Relaxed surfaces of CsN4Ni20 (Cmmm)

Miller indices refer to the conventional cell with roughly a = 3.6 Å, b = 44.6 Å, c = 3.6 Å. A slab's termination, or an adsorbate's site, needn't be the most stable one. Unless it was free, the lattice is the bulk crystal's, which may come from another functional.

A (010) slab with H added as an adsorbate (2 Cs, 1 H, 8 N and 40 Ni atoms, net moment 4.9 μB), relaxed in RPBE with the first 43 atoms held:
51
Lattice="5.2053 0 0 -0.0051 5.2053 0 0 0 38.9089" pbc="T T F"
Cs 5.195 5.2 7.002
N 2.603 0 9.782
N -0.002 2.603 9.782
Ni 1.345 1.346 9.956
Ni 3.855 1.349 9.978
Ni 1.346 3.856 9.978
Ni 3.856 3.86 9.959
Ni 0 0 11.825
Ni 2.602 0 11.781
Ni -0.003 2.602 11.781
Ni 2.6 2.602 11.888
Ni 1.292 1.293 13.488
Ni 3.911 1.293 13.518
Ni 1.289 3.912 13.518
Ni 3.908 3.912 13.486
N 3.902 1.301 15.435
Ni 2.602 2.604 15.411
Ni 5.201 2.604 15.435
N 1.298 3.904 15.435
Ni 2.599 5.204 15.435
Ni 5.198 5.203 15.44
Ni 3.901 1.303 17.349
Ni 1.3 3.902 17.349
Ni 1.301 1.303 17.375
Ni 3.899 3.903 17.38
Ni 0.001 0.001 19.029
Ni 2.599 2.601 19.033
Ni 2.601 0.002 19.06
Ni 0 2.601 19.06
N 2.603 0 20.974
Ni 1.298 1.3 20.998
Ni 3.904 1.3 20.974
N -0.002 2.603 20.974
Ni 1.296 3.905 20.974
Ni 3.902 3.906 20.969
Ni 2.608 2.611 22.921
Ni 5.195 2.611 22.891
Ni 2.606 5.197 22.891
Ni 5.192 5.198 22.923
Ni 1.3 1.302 24.521
Ni 3.903 1.302 24.628
Ni 1.298 3.904 24.628
Ni 3.9 3.904 24.584
Ni 0.059 0.059 26.543
Ni 2.54 0.063 26.528
N 3.903 1.301 26.546
Ni 0.061 2.54 26.528
Ni 2.541 2.544 26.545
N 1.298 3.904 26.546
H 1.3 1.301 26.971
Cs 3.907 3.91 29.556

A (010) slab (2 Cs, 8 N and 40 Ni atoms, net moment 5.6 μB), relaxed in RPBE with the first 43 atoms held:
50
Lattice="5.2053 0 0 -0.0051 5.2053 0 0 0 38.9089" pbc="T T F"
Cs 5.195 5.2 7.002
N 2.603 0 9.782
N -0.002 2.603 9.782
Ni 1.345 1.346 9.956
Ni 3.855 1.349 9.978
Ni 1.346 3.856 9.978
Ni 3.856 3.86 9.959
Ni 0 0 11.825
Ni 2.602 0 11.781
Ni -0.003 2.602 11.781
Ni 2.6 2.602 11.888
Ni 1.292 1.293 13.488
Ni 3.911 1.293 13.518
Ni 1.289 3.912 13.518
Ni 3.908 3.912 13.486
N 3.902 1.301 15.435
Ni 2.602 2.604 15.411
Ni 5.201 2.604 15.435
N 1.298 3.904 15.435
Ni 2.599 5.204 15.435
Ni 5.198 5.203 15.44
Ni 3.901 1.303 17.349
Ni 1.3 3.902 17.349
Ni 1.301 1.303 17.375
Ni 3.899 3.903 17.38
Ni 0.001 0.001 19.029
Ni 2.599 2.601 19.033
Ni 2.601 0.002 19.06
Ni 0 2.601 19.06
N 2.603 0 20.974
Ni 1.298 1.3 20.998
Ni 3.904 1.3 20.974
N -0.002 2.603 20.974
Ni 1.296 3.905 20.974
Ni 3.902 3.906 20.969
Ni 2.608 2.611 22.921
Ni 5.195 2.611 22.891
Ni 2.606 5.197 22.891
Ni 5.192 5.198 22.923
Ni 1.3 1.302 24.521
Ni 3.903 1.302 24.628
Ni 1.298 3.904 24.628
Ni 3.9 3.904 24.584
Ni 2.55 0.052 26.44
Ni 0.05 2.551 26.44
Ni 0.049 0.049 26.456
Ni 2.552 2.554 26.459
N 3.903 1.301 26.616
N 1.298 3.904 26.616
Cs 3.903 3.907 29.398
